Relaxed crystal structures

Li2ThMoN4 (I-42m), relaxed in r2SCAN:
{"group": "I-42m", "cell": {"a": 5.33, "c": 6.82}, "sites": [["Mo", "2a", 0, 0, 0], ["Th", "2b", 0, 0, 0.5], ["Li", "4d", 0, 0.5, 0.25], ["N", "8i", 0.2036, 0.2036, 0.1536]]}

Li2CeMoN4 (I-42m), relaxed in r2SCAN:
{"group": "I-42m", "cell": {"a": 5.25, "c": 6.861}, "sites": [["Mo", "2a", 0, 0, 0], ["Ce", "2b", 0, 0, 0.5], ["Li", "4d", 0, 0.5, 0.25], ["N", "8i", 0.21, 0.21, 0.1469]]}

Li3LaMoN4 (I222), relaxed in r2SCAN:
{"group": "I222", "cell": {"a": 5.574, "b": 5.276, "c": 7.403}, "sites": [["Mo", "2a", 0, 0, 0], ["La", "2c", 0, 0, 0.5], ["Li", "2d", 0, 0.5, 0], ["Li", "4j", 0, 0.5, 0.2909], ["N", "8k", 0.1886, 0.2218, 0.1359]]}

Rb5LiMoO6 (P-42m), relaxed in r2SCAN:
{"group": "P-42m", "cell": {"a": 5.648, "c": 10.737}, "sites": [["Li", "1a", 0, 0, 0], ["Mo", "1b", 0.5, 0.5, 0.5], ["Rb", "1c", 0, 0, 0.5], ["Rb", "4m", 0, 0.5, 0.2171], ["O", "2g", 0, 0, 0.165], ["O", "4n", 0.3216, 0.3216, 0.4028]]}

Rb5LiMoO6 (P-4m2), no spin, relaxed in r2SCAN:
{"group": "P-4m2", "cell": {"a": 5.635, "c": 10.348}, "sites": [["Li", "1a", 0, 0, 0], ["Mo", "1c", 0.5, 0.5, 0.5], ["Rb", "1d", 0, 0, 0.5], ["Rb", "2g", 0, 0.5, 0.1779], ["Rb", "2g", 0, 0.5, 0.7489], ["O", "2e", 0, 0, 0.1711], ["O", "4k", 0.2465, 0.5, 0.4004]]}

Li2Ba2MoO6 (R-3m), relaxed in r2SCAN:
{"group": "R-3m", "cell": {"a": 5.761, "c": 15.278}, "sites": [["Mo", "3a", 0, 0, 0], ["Ba", "6c", 0, 0, 0.2327], ["Li", "6c", 0, 0, 0.4257], ["O", "18h", 0.1552, -0.1552, 0.0744]]}

Li2Ba2MoO6 (C2/m), no spin, relaxed in r2SCAN:
{"group": "C2/m", "cell": {"a": 9.792, "b": 5.787, "c": 6.484, "beta": 127.96}, "sites": [["Li", "4i", 0.4265, 0, 0.2767], ["Ba", "4i", 0.2382, 0, 0.7011], ["Mo", "2a", 0, 0, 0], ["O", "4i", 0.2456, 0, 0.2922], ["O", "8j", 0.0322, 0.2331, 0.8233]]}

Li2Ba2MoO6 (C2/m), relaxed in r2SCAN:
{"group": "C2/m", "cell": {"a": 9.792, "b": 5.787, "c": 6.479, "beta": 127.87}, "sites": [["Li", "4i", 0.426, 0, 0.2763], ["Ba", "4i", 0.2382, 0, 0.7012], ["Mo", "2a", 0, 0, 0], ["O", "4i", 0.2453, 0, 0.2918], ["O", "8j", 0.0323, 0.2331, 0.8231]]}

Li2Ra2MoO6 (R-3m), relaxed in r2SCAN:
{"group": "R-3m", "cell": {"a": 5.824, "c": 15.667}, "sites": [["Mo", "3a", 0, 0, 0], ["Ra", "6c", 0, 0, 0.2337], ["Li", "6c", 0, 0, 0.4238], ["O", "18h", 0.1547, -0.1547, 0.0722]]}
